Relaxed structures: Al0.1875Ga0.8125N/In0.0625Al0.0625Ga0.875N on Al0.1875Ga0.8125N(10−10)

Each layer is strained to the substrate's lattice, and an alloy is one quasirandom cell.

Bulk In0.0625Al0.0625Ga0.875N, strained in its (10-10) plane (In0.0625Al0.0625Ga0.875N), relaxed in r2SCAN+rVV10:
{"group": "Cm", "cell": {"a": 11.166, "b": 6.334, "c": 10.284, "beta": 90.0}, "sites": [["Al", "2a", 0.3345, 0, 0.3779], ["Ga", "2a", 0.1656, 0.5, 0.1233], ["Ga", "2a", 0.1678, 0.5, 0.6243], ["Ga", "2a", 0.168, 0, 0.6231], ["Ga", "2a", 0.3328, 0.5, 0.3731], ["Ga", "2a", 0.3331, 0.5, 0.8745], ["Ga", "2a", 0.3349, 0, 0.8705], ["Ga", "4b", 0.0821, 0.2518, 0.3778], ["Ga", "4b", 0.0821, 0.2519, 0.8705], ["Ga", "4b", 0.4165, 0.2505, 0.6234], ["Ga", "4b", 0.4172, 0.2486, 0.1245], ["In", "2a", 0.1679, 0, 0.126], ["N", "2a", 0.1667, 0.5, 0.313], ["N", "2a", 0.1679, 0, 0.8133], ["N", "2a", 0.1686, 0.5, 0.8122], ["N", "2a", 0.1714, 0, 0.3313], ["N", "2a", 0.3323, 0.5, 0.0647], ["N", "2a", 0.3325, 0.5, 0.5618], ["N", "2a", 0.3339, 0, 0.5607], ["N", "2a", 0.3429, 0, 0.0572], ["N", "4b", 0.0771, 0.2642, 0.0578], ["N", "4b", 0.0823, 0.251, 0.5659], ["N", "4b", 0.4156, 0.2439, 0.3153], ["N", "4b", 0.4168, 0.2517, 0.8112]]}

A superlattice of the two layers (8 Al, 54 Ga, 2 In and 64 N atoms), relaxed in r2SCAN:
128
Lattice="10.284 0 0 0 6.334 0 0 0 22.1305" pbc="T T T"
Ga 3.828 1.592 0.901
N 5.775 1.583 0.895
Ga 9.012 1.583 0.903
Ga 3.828 4.742 0.901
N 5.775 4.751 0.895
Ga 9.012 4.751 0.903
N 0.69 1.576 0.982
N 0.69 4.759 0.982
Al 1.275 0 1.843
N 3.163 0 1.804
Ga 6.419 0 1.808
N 8.364 0 1.814
Al 1.282 3.167 1.835
Ga 6.409 3.167 1.817
N 8.358 3.167 1.812
N 3.179 3.167 1.864
N 0.667 0 3.623
Ga 3.841 0 3.635
N 5.787 0 3.639
Ga 8.998 0 3.646
N 0.661 3.167 3.614
Al 3.835 3.167 3.641
N 5.73 3.167 3.64
Ga 8.999 3.167 3.643
N 3.238 1.617 4.541
N 3.238 4.717 4.541
Ga 1.286 1.585 4.559
Ga 6.407 1.589 4.56
N 8.361 1.586 4.563
Ga 1.286 4.749 4.559
Ga 6.407 4.745 4.56
N 8.361 4.748 4.563
N 0.688 1.578 6.418
Ga 3.827 1.581 6.4
N 5.775 1.583 6.395
Ga 9.008 1.582 6.394
N 0.688 4.756 6.418
Ga 3.827 4.753 6.4
N 5.775 4.751 6.395
Ga 9.008 4.752 6.394
Al 1.28 0 7.294
Ga 6.407 0 7.318
N 8.355 0 7.309
Al 1.272 3.167 7.273
N 3.16 3.167 7.311
Ga 6.416 3.167 7.309
N 8.361 3.167 7.302
N 3.177 0 7.354
N 0.663 3.167 9.039
N 0.663 0 9.075
Al 3.827 0 9.138
N 5.72 0 9.142
Ga 9 0 9.139
Ga 3.833 3.167 9.141
N 5.778 3.167 9.14
Ga 8.998 3.167 9.134
Ga 1.28 1.6 10
Ga 1.28 4.734 10
N 3.237 1.545 10.056
Ga 6.406 1.578 10.054
N 8.349 1.582 10.051
N 3.237 4.789 10.056
Ga 6.406 4.756 10.054
N 8.349 4.752 10.051
N 0.597 1.685 11.794
N 0.597 4.649 11.794
Ga 3.885 1.587 11.903
N 5.822 1.59 11.905
Ga 8.955 1.599 11.893
Ga 3.885 4.747 11.903
N 5.822 4.744 11.905
Ga 8.955 4.735 11.893
In 1.289 0 12.814
N 8.373 0 12.848
Ga 1.272 3.167 12.805
N 3.223 3.167 12.833
N 3.399 0 12.904
Ga 6.413 0 12.856
Ga 6.423 3.167 12.853
N 8.356 3.167 12.86
Al 3.886 0 14.714
N 5.769 0 14.704
Ga 8.963 0 14.711
N 0.671 3.167 14.673
Ga 3.839 3.167 14.689
N 5.782 3.167 14.689
Ga 8.999 3.167 14.693
N 0.601 0 14.786
N 3.246 1.547 15.613
Ga 1.286 1.577 15.63
Ga 6.416 1.586 15.621
N 8.35 1.593 15.626
Ga 6.416 4.748 15.621
N 8.35 4.741 15.626
Ga 1.286 4.757 15.63
N 3.246 4.787 15.613
N 0.607 1.502 17.425
N 0.607 4.832 17.425
Ga 3.888 1.574 17.468
N 5.824 1.579 17.47
Ga 8.964 1.573 17.469
Ga 3.888 4.76 17.468
N 5.824 4.755 17.47
Ga 8.964 4.761 17.469
Ga 1.276 0 18.409
N 3.225 0 18.408
Ga 6.427 0 18.417
N 8.36 0 18.428
Ga 6.417 3.167 18.423
N 8.378 3.167 18.428
In 1.293 3.167 18.476
N 3.404 3.167 18.46
N 0.668 0 20.278
Ga 3.843 0 20.259
N 5.787 0 20.252
Ga 8.996 0 20.263
Al 3.894 3.167 20.273
N 5.777 3.167 20.27
Ga 8.956 3.167 20.294
N 0.591 3.167 20.453
N 3.242 1.626 21.164
Ga 6.413 1.579 21.192
N 8.356 1.571 21.203
N 3.242 4.708 21.164
Ga 6.413 4.755 21.192
N 8.356 4.763 21.203
Ga 1.289 1.572 21.257
Ga 1.289 4.762 21.257
